Relaxed surfaces of In14N9 (I-4m2)

Miller indices refer to the conventional cell with roughly a = 3.5 Å, c = 67.5 Å. A slab's termination, or an adsorbate's site, needn't be the most stable one. Unless it was free, the lattice is the bulk crystal's, which may come from another functional.

A (001) slab (14 In and 9 N atoms), relaxed in r2SCAN+rVV10:
23
Lattice="3.5051 0 0 0 3.5051 0 0 0 45.8532" pbc="T T F"
In 0 1.753 7.06
In 1.753 0 9.193
In 0 0 11.596
N 0 1.753 12.881
In 1.753 1.753 14.144
N 1.753 0 15.393
In 0 0 16.653
N 0 1.753 17.904
In 1.753 1.753 19.163
N 1.753 0 20.416
In 0 0 21.672
N 0 1.753 22.927
In 1.753 1.753 24.181
N 1.753 0 25.438
In 0 0 26.691
N 0 1.753 27.949
In 1.753 1.753 29.2
N 1.753 0 30.46
In 0 0 31.71
N 0 1.753 32.972
In 1.753 1.753 34.257
In 1.753 0 36.66
In 0 1.753 38.793

A (101) slab (42 In and 27 N atoms), relaxed in r2SCAN+rVV10 with the first 25 atoms held:
69
Lattice="3.5051 0 0 -1.7526 33.7897 0 0 0 24.5853" pbc="T T F"
In 0 2.87 10.414
In 1.753 7.8 10.67
N 0 9.046 10.735
In 1.753 12.815 10.931
N 0 14.067 10.996
In 1.753 17.83 11.191
N 0 19.087 11.257
In 1.753 22.846 11.452
N 0 24.107 11.517
In 1.753 27.894 11.714
In 0 30.283 11.838
In 1.753 0.75 12.059
In 0 5.169 12.289
N 1.753 6.444 12.355
In 0 10.217 12.551
N 1.753 11.466 12.616
In 0 15.232 12.811
N 1.753 16.486 12.876
In 0 20.247 13.072
N 1.753 21.506 13.137
In 0 25.262 13.332
N 1.753 26.528 13.398
In 1.753 32.221 13.694
In 0 2.689 13.915
In 1.753 7.618 14.171
N 0 9.267 7.178
In 1.753 8.215 7.376
N 0 14.264 7.439
In 1.753 13.201 7.606
N 0 19.282 7.701
In 1.753 18.214 7.872
N 0 24.336 7.981
In 1.753 27.87 8.035
In 1.753 23.257 8.141
In 1.753 0.761 8.745
In 0 30.537 8.719
In 0 5.3 8.816
N 1.753 6.59 8.794
In 0 10.419 9.014
N 1.753 11.641 9.089
In 0 15.42 9.266
N 1.753 16.654 9.351
In 0 20.44 9.521
N 1.753 21.684 9.605
In 0 25.465 9.823
N 1.753 26.713 9.907
In 1.753 32.48 10.459
N 0 8.851 14.223
In 1.753 12.626 14.485
N 0 13.865 14.518
In 1.753 17.648 14.741
N 0 18.889 14.78
In 1.753 22.653 15
N 0 23.894 15.028
In 0 30.024 15.079
In 1.753 27.669 15.266
In 1.753 0.456 15.552
N 1.753 6.329 15.846
In 0 10.225 15.875
In 0 5.244 16.034
N 1.753 11.268 16.163
In 0 15.263 16.151
N 1.753 16.308 16.432
In 0 20.278 16.419
N 1.753 21.326 16.698
In 0 25.274 16.664
N 1.753 26.32 16.924
In 1.753 31.913 16.898
In 0 2.515 17.021

A (103) slab (42 In and 27 N atoms), relaxed in r2SCAN+rVV10 with the first 23 atoms held:
69
Lattice="3.5051 0 0 -1.7526 34.1514 0 0 0 24.3644" pbc="T T F"
In 1.753 7.178 10.633
In 0 29.962 10.636
N 0 8.411 10.825
In 0 19.853 10.835
N 1.753 21.098 11.029
In 1.753 0.023 11.292
In 1.753 12.14 11.407
N 0 13.378 11.599
In 0 24.815 11.608
N 1.753 26.067 11.803
In 0 4.394 11.973
N 1.753 5.656 12.17
In 1.753 17.102 12.18
N 0 18.345 12.373
In 1.753 31.7 12.68
In 0 9.389 12.752
N 1.753 10.625 12.944
In 1.753 22.064 12.953
N 0 23.312 13.147
In 0 1.761 13.337
In 0 14.351 13.525
N 1.753 15.592 13.718
In 1.753 27.059 13.731
N 0 9.016 7.302
In 1.753 7.946 7.396
In 0 20.648 7.512
N 1.753 21.717 7.494
In 0 28.569 7.552
In 1.753 0.28 8.087
In 1.753 12.862 8.121
N 0 13.961 8.058
In 0 25.44 8.242
N 1.753 26.716 8.281
In 0 4.899 8.5
N 1.753 6.185 8.633
N 0 18.87 8.747
In 1.753 17.68 8.834
In 0 9.953 9.258
N 1.753 11.172 9.441
In 1.753 32.165 9.385
In 1.753 22.62 9.458
N 0 23.854 9.651
In 0 2.317 9.82
In 0 14.856 10.027
N 1.753 16.116 10.201
In 1.753 27.622 10.328
In 0 29.405 13.841
In 1.753 6.61 14.163
N 0 7.842 14.285
In 0 19.275 14.41
N 1.753 20.594 14.529
In 0 33.495 14.706
In 1.753 11.598 14.927
In 0 24.367 14.992
N 0 12.801 15.056
N 1.753 25.553 15.297
In 0 4 15.635
N 1.753 5.102 15.639
In 1.753 16.655 15.787
N 0 17.796 15.831
In 1.753 31.032 15.894
In 0 9.063 16.062
In 1.753 21.844 16.254
In 0 1.181 16.431
N 1.753 10.059 16.446
N 0 22.949 16.662
In 0 14.056 16.824
N 1.753 15.015 17.202
In 1.753 25.307 17.568

A (103) slab (42 In and 27 N atoms), relaxed in r2SCAN+rVV10 with the first 27 atoms held:
69
Lattice="3.5051 0 0 -1.7526 34.1514 0 0 0 24.7327" pbc="T T F"
In 1.753 6.638 10.633
In 0 29.423 10.636
N 0 7.871 10.825
In 0 19.313 10.835
N 1.753 20.559 11.029
In 0 33.635 11.292
In 1.753 11.6 11.407
N 0 12.839 11.599
In 0 24.275 11.608
N 1.753 25.527 11.803
In 0 3.855 11.973
N 1.753 5.116 12.17
In 1.753 16.562 12.18
N 0 17.805 12.373
In 1.753 31.16 12.68
In 0 8.85 12.752
N 1.753 10.085 12.944
In 1.753 21.524 12.953
N 0 22.773 13.147
In 0 1.221 13.337
In 0 13.812 13.525
N 1.753 15.052 13.718
In 1.753 26.519 13.731
In 1.753 6.099 14.097
In 0 28.883 14.099
N 0 7.331 14.289
In 0 18.774 14.298
N 0 8.496 7.295
In 1.753 7.427 7.385
In 0 20.115 7.523
N 1.753 21.164 7.501
In 1.753 12.321 8.119
N 0 13.419 8.058
In 0 33.952 8.112
In 0 25.024 8.369
N 1.753 26.096 8.351
In 0 4.384 8.492
N 1.753 5.668 8.624
N 0 18.319 8.739
In 1.753 17.145 8.847
In 0 9.417 9.259
N 1.753 10.632 9.442
In 1.753 31.633 9.434
In 1.753 22.098 9.465
N 0 23.301 9.654
In 0 1.815 9.794
In 0 14.314 10.027
N 1.753 15.573 10.201
In 1.753 27.083 10.259
N 1.753 20.024 14.463
In 0 33.07 14.571
In 1.753 11.062 14.931
N 0 12.266 15.062
In 0 23.734 15.106
N 1.753 24.989 15.255
In 0 3.492 15.617
N 1.753 4.592 15.587
N 0 17.291 15.747
In 1.753 16.156 15.765
In 1.753 30.873 15.985
In 0 8.532 16.074
In 1.753 21.203 16.252
In 0 0.647 16.439
N 1.753 9.526 16.455
N 0 22.234 16.644
In 0 13.552 16.811
N 1.753 14.514 17.182
In 1.753 25.894 17.241
In 0 28.599 17.23

A (105) slab (56 In and 36 N atoms), relaxed in r2SCAN+rVV10 with the first 34 atoms held:
92
Lattice="3.5051 0 0 -1.7526 34.8635 0 0 0 27.6131" pbc="T T F"
N 0 24.07 11.329
In 0 4.481 11.675
In 1.753 32.462 11.698
In 1.753 12.244 11.88
N 1.753 5.717 11.996
In 0 19.976 12.077
N 0 13.457 12.195
In 1.753 27.74 12.282
N 1.753 21.196 12.394
In 0 1.725 12.77
In 0 9.374 12.945
In 0 30.055 12.884
In 1.753 17.105 13.142
N 1.753 10.584 13.26
In 0 24.837 13.339
N 0 18.323 13.458
N 1.753 26.063 13.658
In 1.753 6.503 14.01
In 0 34.181 13.955
In 0 14.234 14.207
N 0 7.71 14.324
In 1.753 21.966 14.405
N 1.753 15.449 14.523
N 0 23.189 14.722
In 0 3.6 15.067
In 1.753 31.581 15.091
In 1.753 11.363 15.273
N 1.753 4.836 15.388
In 0 19.095 15.47
N 0 12.576 15.588
In 1.753 26.859 15.675
N 1.753 20.315 15.787
In 0 0.844 16.162
In 0 29.174 16.276
In 1.753 0.845 7.38
In 1.753 8.49 7.442
N 0 9.587 7.452
In 0 16.235 7.586
N 1.753 17.313 7.639
In 1.753 23.987 7.811
N 0 25.041 7.898
In 0 5.35 8.327
N 1.753 6.629 8.51
In 1.753 13.172 8.598
In 1.753 33.289 8.587
N 0 14.353 8.663
In 1.753 28.494 8.743
In 0 20.919 8.793
N 1.753 22.096 8.887
In 0 2.64 9.297
In 0 10.26 9.509
In 0 30.827 9.559
In 1.753 18.007 9.692
N 1.753 11.476 9.826
In 0 25.752 9.946
N 0 19.215 10.019
N 1.753 26.93 10.277
In 1.753 7.378 10.62
In 1.753 0.258 10.676
N 0 8.602 10.898
In 0 15.126 10.851
N 1.753 16.345 11.074
In 1.753 22.866 11.053
In 0 8.521 16.356
N 1.753 9.702 16.647
In 1.753 16.26 16.558
In 0 23.946 16.732
N 0 17.46 16.853
N 1.753 25.201 17.04
In 0 33.224 17.205
In 1.753 5.597 17.465
N 0 6.785 17.694
In 0 13.317 17.654
N 1.753 14.545 17.878
In 1.753 21.01 17.86
N 0 22.28 18.088
In 1.753 30.833 18.533
In 0 2.813 18.687
N 1.753 3.893 18.729
In 1.753 10.531 18.805
N 0 11.649 18.899
In 0 18.265 19.024
In 1.753 25.988 19.107
N 1.753 19.402 19.16
In 1.753 34.768 19.187
In 0 28.417 19.323
In 0 7.847 19.589
In 1.753 15.564 19.774
In 0 23.318 19.947
N 1.753 8.759 20.061
N 0 16.49 20.258
N 1.753 24.317 20.414

A (107) slab (56 In and 36 N atoms), relaxed in r2SCAN+rVV10 with the first 54 atoms held:
92
Lattice="3.5051 0 0 -1.7526 35.9051 0 0 0 30.6005" pbc="T T F"
In 1.753 11.718 11.402
In 1.753 22.355 11.54
N 0 12.896 11.83
N 0 23.543 11.972
In 0 8.759 12.191
In 0 34.558 12.247
In 0 19.396 12.329
N 1.753 9.935 12.619
N 1.753 20.581 12.76
In 1.753 5.801 12.981
In 1.753 16.438 13.118
In 1.753 31.863 13.132
In 1.753 27.106 13.267
N 0 6.973 13.407
N 0 17.62 13.548
In 0 2.811 13.758
In 0 13.479 13.907
In 0 24.116 14.045
In 0 29.354 14.084
N 1.753 4.011 14.195
N 1.753 14.659 14.336
N 1.753 25.307 14.478
In 1.753 35.869 14.588
In 1.753 10.52 14.696
In 1.753 21.157 14.834
N 0 11.698 15.125
N 0 22.345 15.266
In 0 7.562 15.486
In 0 33.361 15.541
In 0 18.199 15.623
N 1.753 8.737 15.913
N 1.753 19.383 16.054
In 1.753 4.603 16.275
In 1.753 15.24 16.412
In 1.753 30.665 16.426
In 1.753 25.908 16.561
N 0 5.776 16.701
N 0 16.422 16.842
In 0 1.613 17.053
In 0 12.282 17.201
In 0 22.919 17.339
In 0 28.157 17.379
N 1.753 2.813 17.489
N 1.753 13.461 17.63
N 1.753 24.109 17.772
In 1.753 34.671 17.882
In 1.753 9.323 17.991
In 1.753 19.96 18.128
N 0 10.501 18.419
N 0 21.147 18.56
In 0 6.364 18.78
In 0 32.163 18.835
In 0 17.001 18.917
N 1.753 7.539 19.207
In 0 5.03 7.452
N 1.753 6.131 7.627
In 0 2.165 8.067
In 0 35.722 9.002
In 0 10.084 9.158
N 1.753 11.151 9.311
In 1.753 6.97 9.604
In 1.753 28.297 9.798
In 1.753 33.178 9.888
N 0 8.13 10.071
In 0 3.995 10.54
In 0 25.345 10.829
In 0 30.631 10.757
N 1.753 5.208 10.924
In 0 14.821 10.868
N 1.753 15.908 11.017
N 1.753 26.509 11.119
In 0 1.189 11.295
N 1.753 18.164 19.282
In 1.753 3.694 19.47
In 1.753 14.061 19.715
In 1.753 29.591 19.784
In 1.753 24.606 19.908
N 0 4.584 20.036
N 0 15.204 20.123
In 0 27.047 20.21
In 0 11.079 20.539
In 0 21.757 20.732
N 1.753 12.224 20.912
N 1.753 22.905 20.998
In 1.753 8.381 21.199
In 1.753 18.74 21.464
N 0 19.871 21.603
N 0 9.279 21.756
In 0 15.787 22.325
N 1.753 16.892 22.433
In 1.753 13.066 22.905
N 0 13.942 23.457

A (112) slab (70 In and 45 N atoms), relaxed in r2SCAN+rVV10 with the first 40 atoms held:
115
Lattice="4.957 0 0 0 33.8351 0 0 0 26.5548" pbc="T T F"
N 3.718 13.866 11.193
N 1.239 16.373 11.377
N 3.718 18.879 11.561
N 1.239 21.386 11.745
In 2.479 4.98 11.783
N 3.718 23.893 11.93
In 0 7.517 11.969
N 1.239 26.401 12.114
In 2.479 10.022 12.153
In 0 12.526 12.337
In 3.718 30.061 12.382
In 2.479 15.03 12.521
In 1.239 32.087 12.531
In 3.718 0.477 12.695
In 0 17.534 12.705
In 1.239 2.503 12.844
In 2.479 20.038 12.889
N 3.718 6.163 13.112
In 0 22.543 13.073
N 1.239 8.671 13.297
In 2.479 25.047 13.257
In 0 27.584 13.443
N 3.718 11.178 13.481
N 1.239 13.685 13.665
N 3.718 16.191 13.849
N 1.239 18.698 14.033
N 3.718 21.205 14.217
In 0 4.799 14.255
In 2.479 7.336 14.441
N 1.239 23.712 14.401
In 0 9.84 14.625
N 3.718 26.22 14.586
In 2.479 12.344 14.809
In 1.239 29.879 14.854
In 0 14.848 14.993
In 3.718 31.906 15.003
In 1.239 0.295 15.167
In 2.479 17.353 15.177
In 3.718 2.322 15.315
In 0 19.857 15.361
In 2.326 29.277 7.063
In 2.077 10.671 7.393
In 0.092 12.801 7.368
N 1.358 27.355 7.41
In 2.959 14.908 7.595
In 2.464 4.099 7.815
In 4.559 18.288 7.818
In 1.187 32.389 7.789
In 2.479 20.408 7.877
In 3.467 1.001 7.994
In 0.37 22.521 8.075
N 1.287 9.013 8.348
In 2.151 25.752 8.425
N 3.385 5.898 8.457
N 3.718 11.523 8.543
In 4.66 28.116 8.472
N 1.299 14.069 8.719
N 3.725 16.548 8.83
N 1.215 19.042 9.072
In 0.151 5.137 9.321
N 3.743 21.597 9.255
In 2.504 7.62 9.354
N 1.215 24.092 9.371
In 4.931 10.08 9.648
N 3.678 26.586 9.684
In 2.476 12.661 9.923
In 0.043 15.223 10.032
In 1.024 30.242 10.06
In 3.585 32.177 10.062
In 2.457 17.689 10.214
In 1.287 0.684 10.329
In 3.934 2.681 10.536
In 4.955 20.223 10.452
In 2.501 22.749 10.587
N 1.251 6.364 10.7
N 3.679 8.796 10.822
In 4.925 25.229 10.784
N 1.195 11.331 11.016
In 2.48 27.814 11.065
In 2.475 22.354 15.528
N 1.2 6.01 15.578
In 0.003 24.838 15.744
N 3.718 8.519 15.791
N 1.232 11.001 16.016
In 2.491 27.337 16.053
N 3.751 13.443 16.197
N 1.221 16.029 16.313
N 3.689 18.524 16.494
In 2.364 4.555 16.715
N 1.195 21.1 16.672
N 3.779 23.412 16.846
In 4.879 7.136 16.98
In 2.241 9.418 17.026
N 1.251 25.974 17.086
In 2.292 14.58 17.293
In 3.547 29.804 17.33
In 0.333 12.457 17.354
In 0.982 31.782 17.422
In 3.484 0.129 17.679
In 1.041 1.99 17.813
In 2.517 19.859 17.786
N 3.623 5.746 18.043
In 2.452 24.442 18.127
In 0.125 18.392 18.204
N 1.182 8.246 18.331
In 0.009 22.12 18.267
N 4.169 20.278 18.946
In 4.846 25.74 18.905
In 0.072 4.446 19.081
N 3.629 10.749 19.204
N 0.833 23.823 19.228
In 2.085 6.624 19.364
N 3.626 15.581 19.514
N 3.67 10.615 20.292
N 3.66 15.435 20.602

A (109) slab (56 In and 36 N atoms), relaxed in r2SCAN+rVV10 with the first 38 atoms held:
92
Lattice="3.5051 0 0 -1.7526 37.2487 0 0 0 27.5292" pbc="T T F"
In 1.753 11.324 11.38
N 1.753 15.489 11.392
In 0 19.555 11.358
In 0 31.956 11.351
N 0 36.105 11.356
In 0 8.307 11.905
N 0 12.468 11.915
In 1.753 28.909 11.862
N 1.753 33.086 11.879
In 1.753 5.29 12.429
N 1.753 9.449 12.438
In 1.753 25.999 12.436
N 0 30.065 12.402
In 0 2.273 12.953
N 0 6.43 12.962
In 0 23.417 13.164
N 1.753 3.411 13.485
In 1.753 15.903 13.521
In 0 36.505 13.478
In 1.753 20.653 13.806
N 0 0.392 14.008
In 0 12.856 14.031
In 1.753 33.488 14.002
In 0 18.071 14.534
In 0 30.471 14.527
N 0 34.621 14.532
In 1.753 9.839 14.556
N 1.753 14.004 14.568
In 1.753 27.424 15.037
In 0 6.823 15.08
N 0 10.984 15.091
N 1.753 31.601 15.055
In 1.753 3.806 15.604
N 1.753 7.964 15.614
In 1.753 24.515 15.612
N 0 28.581 15.578
In 0 0.789 16.129
N 0 4.945 16.137
In 1.753 18.879 7.029
In 0 15.842 7.923
In 1.753 23.438 7.893
In 1.753 36.635 7.877
In 1.753 12.801 7.97
N 1.753 0.434 8.124
N 1.753 16.972 8.182
In 0 33.447 8.262
In 0 20.882 8.523
N 1.753 34.599 8.615
N 0 13.895 8.71
In 1.753 30.283 8.792
In 0 9.814 8.936
In 1.753 6.761 9.014
N 1.753 10.955 9.167
In 1.753 27.476 9.215
N 0 31.539 9.161
N 0 7.874 9.719
In 0 3.776 9.931
In 0 25.098 9.911
N 1.753 4.906 10.192
In 1.753 0.733 10.27
In 1.753 17.41 10.397
N 0 1.867 10.781
In 0 14.327 10.866
In 1.753 22.217 10.918
In 1.753 34.969 10.866
In 0 21.923 16.112
N 1.753 1.909 16.582
In 1.753 14.294 16.73
In 0 35.019 16.671
In 1.753 19.143 17.014
In 1.753 31.933 17.224
N 1.753 36.137 17.156
In 0 11.404 17.316
In 0 16.648 17.292
N 1.753 12.517 17.681
N 0 33.092 17.663
In 1.753 8.356 17.823
In 0 29.007 17.844
N 0 9.465 18.051
N 1.753 30.067 18.152
In 0 5.314 18.349
In 1.753 23.131 18.467
In 1.753 26.003 18.529
N 1.753 6.42 18.584
N 0 27.019 18.602
In 1.753 2.251 18.819
N 0 3.356 19.054
In 0 20.642 19.173
In 1.753 36.481 19.412
N 1.753 0.321 19.609
In 0 33.713 19.723
N 1.753 34.54 20.359
